Relaxed surfaces of Sc2Rh3Sn (P-3m1)

Miller indices refer to the conventional cell with roughly a = 4.6 Å, c = 5.6 Å. A slab's termination, or an adsorbate's site, needn't be the most stable one. Unless it was free, the lattice is the bulk crystal's, which may come from another functional.

A (21-30) slab (21 Rh, 14 Sc and 7 Sn atoms), relaxed in r2SCAN+rVV10:
42
Lattice="5.5261 0 0 0 11.9477 0 0 0 24.7543" pbc="T T F"
Sc 4.536 10.996 7.532
Rh 1.669 10.932 7.736
Sn 2.721 8.457 7.77
Rh 5.457 8.53 8.136
Sc 0.974 5.988 8.384
Rh 3.785 6.054 8.605
Sc 4.482 3.424 8.847
Rh 1.651 3.427 9.086
Sn 2.687 0.918 9.248
Rh 5.465 0.863 9.424
Sc 0.98 10.221 9.948
Rh 3.733 10.292 9.951
Rh 1.746 7.65 10.444
Sc 4.513 7.695 10.42
Sn 2.733 5.109 10.892
Rh 5.492 5.116 10.884
Sc 0.961 2.566 11.381
Rh 3.748 2.555 11.362
Rh 1.857 0.022 11.876
Sc 4.581 0.025 11.85
Rh 0 9.388 12.377
Sn 2.763 9.388 12.377
Sc 0.945 6.802 12.904
Rh 3.669 6.805 12.878
Rh 1.778 4.272 13.392
Sc 4.565 4.261 13.373
Rh 0.035 1.712 13.871
Sn 2.794 1.718 13.862
Sc 1.013 11.08 14.335
Rh 3.78 11.125 14.31
Rh 1.793 8.483 14.803
Sc 4.546 8.554 14.806
Rh 0.061 5.964 15.331
Sn 2.839 5.909 15.506
Rh 3.875 3.401 15.668
Sc 1.044 3.404 15.907
Rh 1.741 0.773 16.149
Sc 4.552 0.839 16.37
Rh 0.069 10.245 16.618
Rh 3.857 7.843 17.019
Sn 2.805 10.318 16.985
Sc 0.99 7.779 17.223

A (22-41) slab (30 Rh, 20 Sc and 10 Sn atoms), relaxed in r2SCAN+rVV10 with the first 22 atoms held:
60
Lattice="7.8216 0 0 3.9108 11.2804 0 0 0 25.7609" pbc="T T F"
Rh 6.518 8.65 10.969
Sc 9.125 9.423 11.127
Rh 3.911 10.377 11.321
Sc 2.607 0.05 11.516
Rh 5.214 0.823 11.674
Sn 7.822 1.803 11.874
Rh 2.607 2.783 12.075
Sc 5.214 3.557 12.233
Rh 7.822 4.51 12.427
Sc 2.607 5.464 12.622
Rh 5.214 6.237 12.78
Sn 7.822 7.217 12.981
Rh 10.429 8.198 13.181
Sc 5.214 8.971 13.339
Rh 7.822 9.925 13.534
Sc 10.429 10.878 13.728
Rh 1.304 0.371 13.886
Sn 3.911 1.351 14.087
Rh 6.518 2.331 14.287
Sc 1.304 3.105 14.445
Rh 3.911 4.058 14.64
Sc 6.518 5.012 14.834
Sn 7.957 2.87 7.504
Sc 5.234 4.495 7.833
Rh 2.58 3.864 7.929
Rh 7.777 5.467 8.215
Sc 2.598 6.46 8.164
Sn 7.808 8.192 8.362
Rh 5.268 7.061 8.538
Sc 5.201 9.865 8.839
Rh 10.359 9.123 8.944
Sc 6.458 0.49 9.166
Rh 7.799 10.764 9.275
Rh 1.221 1.26 9.508
Sn 3.854 2.18 9.525
Rh 6.468 3.171 9.875
Sc 9.123 4.042 10.052
Rh 3.928 4.96 10.241
Sc 6.533 5.935 10.435
Rh 9.14 6.727 10.615
Sn 3.914 7.676 10.762
Rh 9.146 5.811 14.973
Sn 3.909 6.758 15.197
Rh 6.482 7.729 15.326
Sc 9.094 8.514 15.522
Rh 3.922 9.469 15.717
Sc 6.569 10.476 16.003
Rh 9.215 11.251 16.068
Rh 2.618 2 16.378
Sn 7.867 0.98 16.46
Sc 5.233 2.626 16.742
Rh 7.842 3.679 16.684
Rh 5.28 5.282 17.016
Sc 2.622 4.588 17.125
Rh 10.372 7.362 17.425
Sn 7.837 6.209 17.601
Rh 7.901 8.888 17.69
Sc 5.231 7.947 17.752
Sc 10.424 9.934 18.081
Rh 5.161 10.476 18.069

A (21-30) slab (42 Rh, 28 Sc and 14 Sn atoms), relaxed in r2SCAN+rVV10:
84
Lattice="5.5261 0 0 0 23.8955 0 0 0 25.247" pbc="T T F"
Sn 2.818 23.774 7.439
Rh 0.037 23.646 7.679
Sc 1.037 21.246 7.879
Sc 1.031 9.294 8.039
Rh 3.801 21.298 8.127
Rh 3.892 9.211 8.163
Sc 4.473 6.739 8.43
Sc 4.498 18.708 8.403
Rh 1.655 6.793 8.691
Sn 2.742 16.189 8.731
Rh 1.688 18.723 8.653
Sn 2.696 4.244 8.772
Rh 5.455 4.287 9.109
Rh 5.506 16.253 9.109
Sc 0.892 1.746 9.187
Sc 0.998 13.695 9.315
Rh 3.619 1.719 9.417
Rh 3.808 13.802 9.559
Sc 4.469 11.164 9.754
Rh 1.703 11.055 9.938
Rh 1.771 23.031 9.94
Sc 4.563 23.035 9.917
Rh 5.503 8.521 10.438
Sn 2.747 20.472 10.412
Rh 5.522 20.456 10.422
Sn 2.745 8.506 10.467
Sc 0.967 17.891 10.931
Rh 3.717 17.936 10.941
Sc 0.925 5.927 10.955
Rh 3.69 5.972 10.97
Rh 1.798 3.392 11.372
Sc 4.531 3.398 11.364
Rh 1.799 15.363 11.408
Sc 4.558 15.385 11.41
Rh 0.008 0.856 11.828
Sn 2.752 0.865 11.826
Rh 0.037 12.828 11.816
Sn 2.787 12.819 11.836
Sc 0.956 10.262 12.327
Rh 3.772 10.252 12.322
Sc 0.96 22.195 12.376
Rh 3.721 22.184 12.366
Rh 1.754 7.669 12.925
Sc 4.57 7.659 12.92
Rh 1.805 19.633 12.881
Sc 4.566 19.622 12.871
Sn 2.739 5.103 13.411
Rh 5.489 5.094 13.431
Sn 2.774 17.056 13.421
Rh 5.518 17.066 13.419
Sc 0.968 2.537 13.838
Rh 3.727 2.558 13.839
Sc 0.995 14.524 13.883
Rh 3.728 14.53 13.875
Sc 4.559 0.03 14.316
Rh 1.836 11.95 14.277
Sc 4.602 11.994 14.292
Rh 1.809 23.881 14.306
Rh 0.024 9.4 14.809
Sn 2.781 9.416 14.78
Sn 2.78 21.345 14.835
Rh 0.004 21.361 14.825
Rh 3.823 6.867 15.309
Sc 0.963 18.782 15.33
Rh 3.755 18.786 15.308
Sc 1.057 6.757 15.493
Rh 1.718 4.119 15.688
Rh 1.907 16.202 15.83
Sc 4.528 4.227 15.933
Rh 0.02 1.668 16.138
Rh 0.071 13.635 16.138
Sc 4.634 16.176 16.06
Sn 2.784 1.733 16.516
Sn 2.83 13.677 16.475
Rh 3.871 11.128 16.556
Rh 3.838 23.094 16.594
Sc 1.053 11.183 16.817
Sc 1.028 23.109 16.844
Rh 1.634 8.71 17.084
Rh 1.725 20.519 17.12
Sc 4.496 8.627 17.208
Sc 4.489 20.571 17.368
Rh 5.489 18.171 17.568
Sn 2.708 18.043 17.809

A (02-23) slab (48 Rh, 32 Sc and 16 Sn atoms), relaxed in r2SCAN+rVV10:
96
Lattice="9.0316 0 0 -2.2579 16.1183 0 0 0 25.6264" pbc="T T F"
Sc 2.196 1.659 7.726
Sc 6.836 1.658 7.727
Rh 0.003 0.269 7.832
Sn 2.261 4.759 7.993
Sn 6.772 4.757 7.993
Rh 0.001 3.234 8.137
Rh 4.516 3.209 8.161
Rh 0 6.201 8.539
Rh 4.516 6.222 8.529
Sc 2.253 7.858 8.546
Sc 6.78 7.852 8.544
Sc 2.258 11.147 8.893
Sc 6.774 11.123 8.892
Rh 0.001 9.508 8.954
Rh 4.516 9.515 8.952
Sn 2.258 14.248 9.303
Sn 6.774 14.18 9.313
Rh 0.017 12.683 9.403
Rh 4.5 12.69 9.405
Rh 0.031 15.804 9.699
Rh 4.486 15.809 9.695
Sc 4.515 1.192 9.901
Sc 0.001 1.24 10.031
Rh 2.267 2.828 10.167
Rh 6.766 2.829 10.167
Sc 0 4.435 10.37
Sc 4.516 4.432 10.352
Rh 2.258 5.984 10.625
Rh 6.774 5.984 10.625
Sn 0 7.592 10.808
Sn 4.516 7.586 10.792
Rh 2.259 9.212 10.965
Rh 6.773 9.213 10.964
Sc 0.002 10.742 11.245
Sc 4.514 10.749 11.24
Rh 2.254 12.33 11.461
Rh 6.777 12.326 11.454
Sc 0.006 13.928 11.642
Sc 4.51 13.932 11.64
Rh 2.258 15.438 11.936
Rh 6.774 15.411 11.964
Sn 2.261 0.921 12.154
Sn 6.77 0.921 12.155
Rh 4.516 2.535 12.338
Rh -0.001 2.566 12.394
Sc 2.263 4.063 12.648
Sc 6.768 4.064 12.648
Rh 0 5.695 12.82
Rh 4.516 5.692 12.807
Sc 2.252 7.323 12.978
Sc 6.779 7.323 12.979
Rh 4.517 8.821 13.233
Rh -0.001 8.852 13.289
Sn 2.255 10.465 13.472
Sn 6.777 10.466 13.472
Rh 0 12.067 13.69
Rh 4.516 12.094 13.662
Sc 2.252 13.577 13.985
Sc 6.779 13.573 13.986
Rh 0.004 15.175 14.165
Rh 4.512 15.179 14.172
Sc 0.002 0.638 14.387
Sc 4.513 0.645 14.382
Rh 2.256 2.175 14.662
Rh 6.775 2.174 14.662
Sn 0 3.801 14.835
Sn 4.516 3.795 14.818
Rh 2.258 5.403 15.001
Rh 6.773 5.403 15.001
Sc 0 6.955 15.274
Sc 4.516 6.952 15.257
Rh 2.249 8.558 15.46
Rh 6.782 8.558 15.46
Sc 4.515 10.147 15.596
Sc 0 10.194 15.726
Rh 2.227 11.701 15.927
Rh 6.804 11.696 15.931
Rh 2.241 14.822 16.223
Rh 6.79 14.815 16.221
Sn -0.001 13.257 16.323
Sn 4.515 13.325 16.313
Sc 2.258 0.239 16.734
Sc 6.773 0.264 16.734
Rh 0 1.871 16.674
Rh 4.515 1.879 16.673
Sc 2.263 3.529 17.081
Sc 6.768 3.535 17.082
Rh -0.001 5.165 17.098
Rh 4.516 5.185 17.087
Rh 0 8.178 17.466
Rh 4.515 8.153 17.49
Sn 2.255 6.628 17.634
Sn 6.776 6.63 17.633
Rh 4.513 11.117 17.794
Sc 2.32 9.728 17.901
Sc 6.711 9.729 17.899

A (11-23) slab (48 Rh, 32 Sc and 16 Sn atoms), relaxed in r2SCAN+rVV10:
96
Lattice="9.5768 0 0 3.1887 14.2795 0 0 0 26.3185" pbc="T T F"
Rh 3.211 7.151 7.776
Rh 3.133 14.028 7.77
Rh 9.647 14.24 7.754
Sc 4.665 4.937 8.133
Sn 1.635 4.987 8.073
Sc 11.114 12.042 8.074
Sn 8.031 12.143 8.098
Sc 4.786 12.106 8.204
Sc 8.069 4.822 8.26
Rh 6.388 2.997 8.963
Rh 9.686 2.971 9.04
Rh 3.207 10.074 8.97
Rh 6.51 10.132 9.047
Rh 3.162 2.999 9.094
Rh 9.512 10.1 9.093
Sc 4.755 0.759 9.376
Sc 11.102 7.892 9.419
Sn 1.671 0.767 9.491
Sc 4.864 7.944 9.51
Sn 7.994 7.894 9.479
Sc 8.026 0.788 9.578
Rh 6.378 5.738 10.205
Rh 3.202 5.78 10.326
Rh 9.588 5.768 10.331
Rh 3.172 12.824 10.306
Rh 6.398 12.914 10.326
Rh 9.571 12.902 10.331
Sc 1.594 3.612 11.031
Sc 4.821 3.593 11.047
Sn 4.808 10.714 11.036
Sc 7.973 10.738 11.03
Sc 11.196 10.717 11.029
Sn 7.992 3.569 11.064
Rh 3.19 1.413 11.745
Rh 6.34 1.416 11.701
Rh 3.164 8.546 11.683
Rh 9.624 1.434 11.776
Rh 9.563 8.544 11.751
Rh 6.417 8.571 11.765
Sn 4.801 6.438 12.431
Sc 7.946 6.429 12.383
Sc 4.755 13.566 12.388
Sn 11.173 13.582 12.437
Sc 1.626 6.475 12.472
Sc 8 13.609 12.454
Rh 3.173 4.288 13.141
Rh 9.552 11.423 13.117
Rh 6.397 4.28 13.201
Rh 9.576 4.29 13.16
Rh 3.199 11.416 13.178
Rh 6.373 11.414 13.158
Sc 4.746 9.229 13.846
Sc 1.617 2.138 13.93
Sn 4.776 2.121 13.881
Sc 7.949 2.095 13.865
Sc 8.002 9.275 13.935
Sn 11.148 9.265 13.888
Rh 6.324 14.269 14.543
Rh 6.42 0.008 14.617
Rh 9.57 0.011 14.574
Rh 9.532 7.132 14.553
Rh 3.208 7.158 14.635
Rh 6.386 7.159 14.568
Sn 1.564 4.989 15.283
Sc 4.753 4.987 15.289
Sc 7.976 4.966 15.289
Sc 4.778 12.092 15.287
Sn 7.957 12.134 15.255
Sc 11.128 12.111 15.271
Rh 6.378 2.802 15.988
Rh 9.551 2.789 15.992
Rh 3.2 2.88 16.012
Rh 3.17 9.923 15.992
Rh 6.361 9.935 15.987
Rh 9.571 9.966 16.114
Sc 4.734 0.636 16.741
Sn 1.512 0.657 16.827
Sn 7.955 7.809 16.84
Sc 11.085 7.759 16.808
Sc 8.005 0.665 16.943
Sc 4.847 7.811 16.899
Rh 6.437 5.603 17.225
Rh 3.21 12.705 17.224
Rh 3.165 5.629 17.348
Rh 9.439 5.572 17.271
Rh 6.263 12.733 17.278
Rh 9.561 12.707 17.355
Sc 1.586 3.597 18.114
Sc 7.88 10.881 18.059
Sn 7.918 3.56 18.22
Sc 4.835 3.662 18.245
Sn 4.737 10.716 18.246
Sc 11.284 10.767 18.185
Rh 3.239 1.675 18.549
Rh 3.161 8.552 18.542
Rh 6.302 1.464 18.564

A (12-33) slab (54 Rh, 36 Sc and 18 Sn atoms), relaxed in r2SCAN+rVV10:
108
Lattice="11.9477 0 0 -1.7068 14.1707 0 0 0 25.2757" pbc="T T F"
Sn 10.333 12.123 7.496
Sc 4.181 6.887 7.914
Sc 3.371 14.002 7.917
Rh 1.726 5.982 7.961
Rh 0.852 13.02 7.975
Sc 10.272 2.003 8.289
Sc 9.405 9.066 8.252
Rh 7.642 0.82 8.361
Rh 6.843 7.882 8.361
Sn 3.408 3.936 8.472
Sn 2.54 11.027 8.505
Rh 0.788 3.056 8.584
Rh -0.08 10.188 8.59
Sc 8.522 5.99 8.844
Sc 7.597 13.076 8.833
Rh 5.815 5.037 8.976
Rh 4.968 12.118 8.983
Rh 11.832 0.013 9.202
Rh 10.966 7.127 9.247
Sc 2.448 1.125 9.293
Sc 1.6 8.168 9.302
Rh 5.045 1.995 9.555
Sn 7.611 3.13 9.608
Rh 4.187 9.069 9.552
Sn 6.746 10.19 9.607
Rh 10.18 4.104 9.968
Rh 9.33 11.199 9.955
Sc 0.805 5.115 10.101
Sc -0.003 12.227 10.177
Rh 3.359 6.173 10.37
Rh 2.53 13.277 10.376
Sc 6.815 0.118 10.596
Sc 5.958 7.193 10.583
Rh 9.397 1.082 10.652
Rh 8.53 8.182 10.683
Sn -0.009 2.166 10.935
Sn -0.866 9.245 10.933
Rh 2.548 3.252 11.176
Rh 1.697 10.312 11.163
Sc 5.083 4.173 11.26
Sc 4.237 11.256 11.262
Rh 7.694 5.22 11.45
Rh 6.847 12.299 11.458
Sc 10.224 6.295 11.65
Sc 9.356 13.385 11.663
Rh 1.713 0.216 11.869
Rh 0.875 7.28 11.87
Sn 4.265 1.258 12.051
Sn 3.41 8.33 12.051
Rh 6.872 2.317 12.259
Rh 5.998 9.398 12.25
Sc 9.393 3.243 12.365
Sc 8.52 10.321 12.375
Rh 0 4.31 12.638
Rh -0.853 11.395 12.638
Sc 2.555 5.377 12.911
Sc 1.721 12.47 12.901
Rh 5.076 6.303 13.017
Rh 4.243 13.392 13.026
Sn 8.538 0.29 13.225
Sn 7.682 7.362 13.225
Rh 11.072 1.339 13.406
Rh 10.235 8.404 13.407
Sc 1.724 2.325 13.625
Sc 0.885 9.406 13.613
Rh 4.254 3.4 13.826
Rh 3.394 10.491 13.818
Sc 6.865 4.447 14.015
Sc 6.004 11.534 14.014
Rh 9.399 5.368 14.1
Rh 8.544 12.478 14.113
Sn 0.009 6.454 14.341
Sn -0.841 13.546 14.343
Rh 3.418 0.438 14.593
Rh 2.55 7.538 14.624
Sc 5.989 1.426 14.693
Sc 5.133 8.502 14.679
Rh 8.588 2.447 14.906
Rh 7.711 9.514 14.9
Sc 10.244 10.563 15.099
Sc 11.143 3.505 15.174
Rh 1.768 4.516 15.308
Rh 0.911 11.591 15.321
Sn 4.336 5.49 15.667
Rh 6.903 6.625 15.721
Sn 3.495 12.601 15.669
Rh 6.054 13.722 15.724
Sc 10.348 0.452 15.974
Rh 0.982 1.493 16.028
Sc 9.499 7.495 15.983
Rh 0.116 8.607 16.074
Rh 6.133 3.583 16.299
Rh 5.273 10.673 16.292
Sc 3.426 2.629 16.431
Sc 2.644 9.715 16.443
Rh 11.16 5.564 16.692
Rh 10.321 12.603 16.685
Sn 8.539 4.684 16.804
Sn 7.701 11.763 16.771
Rh 5.105 0.738 16.915
Rh 4.306 7.8 16.915
Sc 1.676 6.617 16.987
Sc 0.836 13.725 17.023
Rh 10.222 2.638 17.315
Rh 9.389 9.771 17.301
Sc 7.766 1.733 17.361
Sc 6.87 8.789 17.359
Sn -0.092 10.668 17.78
